Relaxed structures: R-3m CuGaO2(01-12) on P4/nmm SrHCl(001)

2 cells of CuGaO2(01-12) on 2 of SrHCl(001), with [01-1-1] along [110]; the film is strained by −2.4% and −3.3% in the plane and +3.2% along its normal. The learned potential PET-MAD placed the film on the substrate, for up to three pairs of terminations. DFT then relaxed up to 6 Å on each side of the interface, with the rest of the substrate held and the rest of the film rigid, and the same atoms of each slab alone.

The interface (12 Cl, 18 Cu, 18 Ga, 12 H, 36 O and 12 Sr atoms), relaxed in r2SCAN+rVV10:
108
Lattice="4.0846 4.0846 0 -4.0846 4.0846 0 0 0 56" pbc="T T F"
Cl -2.04 4.09 6.748
Cl 2.045 4.09 6.748
Sr 0.003 2.045 7.861
Sr 0.003 6.13 7.861
H 0.001 0.001 9.266
H -2.044 2.044 9.265
H 2.04 2.044 9.265
H 0.001 4.086 9.266
Sr -2.043 4.087 10.66
Sr 2.041 4.087 10.66
Cl 0 2.042 11.713
Cl 0 6.127 11.713
Cl -2.042 4.085 13.769
Cl 2.042 4.085 13.769
Sr 0 2.042 14.803
Sr 0 6.127 14.803
H 0 0 16.212
H -2.042 2.042 16.212
H 2.042 2.042 16.212
H 0 4.085 16.212
Sr -2.042 4.085 17.62
Sr 2.042 4.085 17.62
Cl 0 2.042 18.654
Cl 0 6.127 18.654
Cl -2.042 4.085 20.711
Cl 2.042 4.085 20.711
Sr -0.005 6.122 21.705
Sr 0.006 2.048 21.784
H -0.012 4.129 23.126
H -1.998 6.114 23.126
H 1.999 6.134 23.154
H 0.008 8.126 23.154
Sr 2.048 4.09 24.472
Sr -2.074 4.052 24.611
Cl 0.079 2.121 25.385
Cl -0.123 6.003 25.739
O -1.871 2.221 27.785
O -3.907 4.259 27.785
Cu 1.375 1.396 28.448
Cu -0.648 3.418 28.447
Ga 0.45 6.579 28.381
Ga 2.56 4.604 28.49
O 2.626 2.649 28.924
O 0.605 4.67 28.922
O 0.76 6.889 30.327
O 2.815 4.857 30.379
Cu -2.104 4.024 30.917
Ga 0.945 5.042 30.896
Ga -1.086 7.072 30.897
Cu -0.051 1.992 30.959
O 1.17 3.213 31.512
O -0.885 5.243 31.51
O 1.361 5.451 32.836
O -0.677 7.49 32.836
Cu 0.542 0.544 33.432
Cu -1.5 2.586 33.432
Ga 1.564 3.607 33.433
Ga -0.479 5.649 33.433
O -0.286 3.795 34.013
O -2.328 5.838 34.013
O 1.889 3.94 35.389
O -0.153 5.982 35.389
Cu -0.98 1.064 35.968
Ga 2.084 2.085 35.969
Cu -3.022 3.106 35.968
Ga 0.041 4.127 35.969
O 0.235 2.273 36.549
O -1.808 4.316 36.549
O 2.409 2.417 37.924
O 0.367 4.46 37.924
Ga 0.562 2.605 38.505
Cu 3.625 3.626 38.504
Ga -1.481 4.647 38.505
Cu 1.583 5.668 38.504
O -1.288 2.793 39.085
O -3.33 4.836 39.085
O 0.887 2.938 40.46
O -1.155 4.98 40.46
Ga 1.082 1.083 41.041
Ga -0.961 3.125 41.041
Cu 2.103 4.146 41.04
Cu 0.061 6.189 41.04
O -0.767 1.271 41.621
O -2.81 3.314 41.621
O 1.407 1.415 42.996
O -0.635 3.458 42.996
Ga -0.44 1.603 43.576
Cu 2.623 2.624 43.576
Ga -2.483 3.645 43.576
Cu 0.581 4.666 43.576
O 1.795 5.876 44.157
O -0.247 7.918 44.157
O -0.05 1.99 45.494
O -2.092 4.032 45.494
Ga -1.876 2.207 46.113
Cu 1.173 3.209 46.057
Ga -3.918 4.249 46.113
Cu -0.869 5.252 46.057
O 2.39 4.43 46.641
O 0.348 6.472 46.641
O -1.532 2.548 48.09
O -3.575 4.591 48.09
Cu -0.277 3.802 48.582
Ga 2.646 4.684 48.558
Cu -2.319 5.845 48.582
Ga 0.604 6.727 48.558
O 0.939 5.02 49.243
O -1.103 7.062 49.243

The strained slab of R-3m CuGaO2(01-12) alone (18 Cu, 18 Ga and 36 O atoms), relaxed in r2SCAN+rVV10:
72
Lattice="4.0846 4.0846 0 -4.0846 4.0846 0 0 0 34.56" pbc="T T F"
O 0.176 0.176 6.549
O -1.867 2.219 6.549
Cu 1.39 1.39 7.202
Cu -0.653 3.433 7.202
Ga 2.549 4.592 7.224
Ga 0.506 6.634 7.224
O 2.642 2.643 7.691
O 0.6 4.685 7.691
O 2.809 4.852 9.134
O 0.767 6.895 9.134
Cu -0.059 1.984 9.729
Ga 2.989 2.991 9.672
Cu -2.101 4.026 9.729
Ga 0.947 5.033 9.671
O 1.162 3.206 10.286
O -0.88 5.248 10.286
O 3.406 3.408 11.613
O 1.363 5.451 11.613
Cu 0.543 0.545 12.21
Cu -1.499 2.587 12.21
Ga 1.564 3.608 12.211
Ga -0.478 5.651 12.211
O -0.285 3.797 12.791
O -2.327 5.839 12.791
O 1.889 3.941 14.167
O -0.153 5.983 14.167
Cu -0.979 1.065 14.746
Ga 2.084 2.086 14.747
Cu -3.021 3.108 14.746
Ga 0.042 4.128 14.747
O 0.235 2.275 15.327
O -1.807 4.317 15.327
O 2.409 2.419 16.703
O 0.367 4.461 16.703
Ga 0.562 2.606 17.283
Cu 3.626 3.628 17.282
Ga -1.48 4.649 17.283
Cu 1.583 5.67 17.282
O -1.287 2.795 17.863
O -3.329 4.837 17.863
O 0.887 2.939 19.238
O -1.155 4.981 19.238
Ga 1.082 1.084 19.819
Ga -0.96 3.126 19.819
Cu 2.103 4.148 19.818
Cu 0.061 6.19 19.818
O -0.767 1.273 20.399
O -2.809 3.315 20.399
O 1.407 1.417 21.774
O -0.635 3.459 21.774
Ga -0.44 1.604 22.354
Cu 2.623 2.626 22.354
Ga -2.482 3.647 22.354
Cu 0.581 4.668 22.354
O 1.795 5.878 22.935
O -0.247 7.92 22.935
O -0.05 1.992 24.272
O -2.092 4.034 24.272
Cu 1.174 3.211 24.835
Cu -0.868 5.253 24.835
Ga 0.167 0.166 24.891
Ga -1.875 2.208 24.891
O 2.391 4.431 25.419
O 0.348 6.474 25.419
O -1.532 2.55 26.868
O -3.574 4.592 26.868
Ga 2.647 4.686 27.336
Ga 0.604 6.728 27.336
Cu -0.276 3.804 27.36
Cu -2.318 5.846 27.36
O 0.939 5.021 28.021
O -1.103 7.064 28.021
